Relaxed surfaces of NbGaSi (Cmcm)

Miller indices refer to the conventional cell with roughly a = 3.6 Å, b = 14.2 Å, c = 3.7 Å. A slab's termination, or an adsorbate's site, needn't be the most stable one. Unless it was free, the lattice is the bulk crystal's, which may come from another functional.

A (010) slab with CO added as an adsorbate (CGa8Nb8OSi8), relaxed in r2SCAN with the first 16 atoms held:
26
Lattice="3.6052 3.6353 0 -3.6052 3.6353 0 0 0 27.2548" pbc="T T F"
Si 0 0.909 6.25
Si 0 4.544 6.25
Nb -1.803 2.726 6.695
Nb 1.803 2.726 6.695
Ga 0 2.726 8.835
Ga -1.803 4.544 8.834
Ga 1.803 4.544 8.834
Ga 0 6.362 8.835
Nb 0 0.909 11.019
Nb 0 4.544 11.019
Si -1.803 2.726 11.565
Si 1.803 2.726 11.565
Si -1.803 4.544 13.19
Si 1.803 4.544 13.19
Nb 0 2.726 13.736
Nb 0 6.362 13.736
Ga 0.005 0.907 15.914
Ga -1.801 2.729 15.911
Ga 1.803 2.72 15.911
Ga -0.002 4.543 15.914
Nb -1.802 4.54 17.995
Nb 1.806 4.541 18.185
Si 0.002 2.724 18.434
Si 0.002 6.359 18.436
C 1.799 4.543 20.287
O 1.794 4.543 21.434
